Relaxed structures: RbRaF6

The Rb and Ra atoms of RbRaF6 were arranged in different patterns on the sites that they share. All patterns used one cell of 24 atoms with 6 of these sites, and the atoms and the lattice relaxed.

RbRaF6 (Pm-3), relaxed in PBEsol:
{"group": "Pm-3", "cell": {"a": 5.173}, "sites": [["F", "6f", 0, 0.5, 0.3058], ["Ra", "1b", 0.5, 0.5, 0.5], ["Rb", "1a", 0, 0, 0]]}

RbRaF6 (Pm-3), relaxed in r2SCAN+SOC:
{"group": "Pm-3", "cell": {"a": 5.188}, "sites": [["F", "6f", 0, 0.5, 0.3026], ["Ra", "1b", 0.5, 0.5, 0.5], ["Rb", "1a", 0, 0, 0]]}

RbRaF6 (P3), relaxed in PBEsol:
{"group": "P3", "cell": {"a": 7.323, "c": 9.039}, "sites": [["F", "3d", 0.0541, 0.5051, 0.468], ["F", "3d", 0.0814, 0.6006, 0.9278], ["F", "3d", 0.2817, 0.2558, 0.2304], ["F", "3d", 0.2844, 0.11, 0.694], ["F", "3d", 0.3888, 0.319, 0.5852], ["F", "3d", 0.3933, 0.0692, 0.0992], ["Ra", "1b", "1/3", "2/3", 0.1634], ["Ra", "1b", "1/3", "2/3", 0.706], ["Ra", "1c", "2/3", "1/3", 0.3084], ["Rb", "1a", 0, 0, 0.4389], ["Rb", "1a", 0, 0, 0.9972], ["Rb", "1c", "2/3", "1/3", 0.8722]]}

RbRaF6 (P3), relaxed in r2SCAN+SOC:
{"group": "P3", "cell": {"a": 7.322, "c": 9.047}, "sites": [["F", "3d", 0.0534, 0.497, 0.4681], ["F", "3d", 0.0823, 0.6153, 0.9281], ["F", "3d", 0.2791, 0.2569, 0.2303], ["F", "3d", 0.2845, 0.1135, 0.693], ["F", "3d", 0.3924, 0.3215, 0.5861], ["F", "3d", 0.3951, 0.0684, 0.0974], ["Ra", "1b", "1/3", "2/3", 0.1685], ["Ra", "1b", "1/3", "2/3", 0.7067], ["Ra", "1c", "2/3", "1/3", 0.3091], ["Rb", "1a", 0, 0, 0.4391], ["Rb", "1a", 0, 0, 0.9953], ["Rb", "1c", "2/3", "1/3", 0.8722]]}

RbRaF6 (P-3), relaxed in PBEsol:
{"group": "P-3", "cell": {"a": 7.267, "c": 9.013}, "sites": [["F", "6g", 0.0443, 0.5975, 0.943], ["F", "6g", 0.0681, 0.3973, 0.4238], ["F", "6g", 0.1415, 0.8445, 0.7824], ["Ra", "1b", 0, 0, 0.5], ["Ra", "2d", "1/3", "2/3", 0.6342], ["Rb", "1a", 0, 0, 0], ["Rb", "2d", "1/3", "2/3", 0.2007]]}

RbRaF6 (P-3), relaxed in r2SCAN+SOC:
{"group": "P-3", "cell": {"a": 7.085, "c": 9.303}, "sites": [["F", "6g", 0.0528, 0.598, 0.9511], ["F", "6g", 0.0878, 0.4078, 0.4245], ["F", "6g", 0.13, 0.3228, 0.7809], ["Ra", "1b", 0, 0, 0.5], ["Ra", "2d", "1/3", "2/3", 0.6245], ["Rb", "1a", 0, 0, 0], ["Rb", "2d", "1/3", "2/3", 0.2045]]}
